Relaxed point defects in Mg14CdHgO16 (P4/mmm)

Each is one defect in a periodic cell, named by the atoms that it adds and removes. Nearby atoms may have rearranged, and its site needn't be the most stable one. Unless it was free, the lattice is the bulk crystal's, which may come from another functional.

Y in place of one Mg atom (Cd3Hg3Mg41O48Y, charge +1), loosely relaxed in r2SCAN:
96
Lattice="0 8.6229 4.3063 -8.6229 0 4.3063 8.6229 0 8.6126" pbc="T T T"
O -0.079 2.283 2.146
O -2.274 0.002 2.15
Mg -4.252 2.084 4.24
O -8.604 0.021 4.309
O -4.315 0.002 4.301
O 0.023 0.023 4.297
O -2.155 2.159 4.3
O -4.345 4.282 4.319
Mg -2.089 4.319 4.306
O 0.002 4.309 4.304
Mg -0.01 6.428 4.304
O -2.163 6.462 4.311
Mg -0.052 2.202 4.365
O 2.167 2.162 4.392
Mg 2.085 4.371 4.365
O 6.356 0.003 6.462
O -4.217 1.961 6.455
O 4.318 1.983 6.466
Mg -2.13 2.145 6.47
Y -6.453 2.169 6.456
Mg 2.155 2.152 6.493
O -0.001 2.266 6.468
Hg -4.274 4.348 6.457
O -1.978 4.31 6.457
Mg 0.001 4.312 6.472
O 1.988 4.318 6.469
O -6.663 4.406 6.455
O 0.001 6.348 6.457
Mg -2.153 6.472 6.457
Mg 2.158 6.45 6.47
O -4.314 6.647 6.455
Cd -0.033 8.589 6.457
Mg -6.42 8.569 8.547
O 0 0.001 8.609
Mg 2.197 0.002 8.605
O 4.312 0.003 8.61
Mg 6.415 0.001 8.606
Mg 4.313 2.098 8.606
O -2.152 2.157 8.618
Mg 0.002 2.198 8.613
O 2.161 2.162 8.609
O 6.459 2.164 8.6
O -4.342 4.284 8.592
Mg -2.077 4.309 8.611
O 0.003 4.312 8.609
Mg 2.096 4.315 8.614
O 4.312 4.313 8.609
Mg 0 6.415 8.613
O -6.464 6.467 8.61
Mg -4.304 6.532 8.607
O -2.159 6.458 8.602
O 2.163 6.46 8.617
Mg 4.322 6.52 8.614
Mg -2.197 8.611 8.609
Mg -4.25 2.08 8.679
Mg 2.206 8.565 8.674
O 2.266 -0.001 10.75
Mg 4.312 0.003 10.746
Mg 2.152 2.156 10.725
Mg 6.449 2.16 10.747
Mg -0.005 4.317 10.747
Cd -0.006 0.008 10.76
O 4.316 1.99 10.751
Mg -2.151 2.154 10.762
O -0.006 2.273 10.752
Hg -4.302 4.306 10.761
O -1.989 4.314 10.755
O 1.983 4.319 10.753
Hg 4.305 4.321 10.765
O 6.617 4.326 10.769
Mg 8.582 4.36 10.76
O 0 6.355 10.757
Mg -2.142 6.461 10.761
Mg 2.152 6.472 10.761
Mg 6.461 6.484 10.765
O -4.299 6.618 10.757
O 4.313 6.635 10.769
O -6.342 8.544 10.765
Mg -4.265 8.583 10.765
O -2.248 8.605 10.758
Cd 0.007 8.616 10.764
O 2.273 8.618 10.772
Mg 4.317 8.619 10.778
O 2.16 2.164 12.826
Mg 2.08 4.373 12.847
Mg -0.057 2.207 12.85
Mg -2.104 4.323 12.91
O -0.003 4.312 12.915
Mg -0.012 6.436 12.911
O -2.16 6.463 12.916
O 2.157 6.471 12.905
Mg 4.311 6.544 12.915
O -4.311 8.621 12.915
Mg -2.186 8.611 12.921
O -0.018 6.376 15.073
Mg 2.145 6.494 15.053
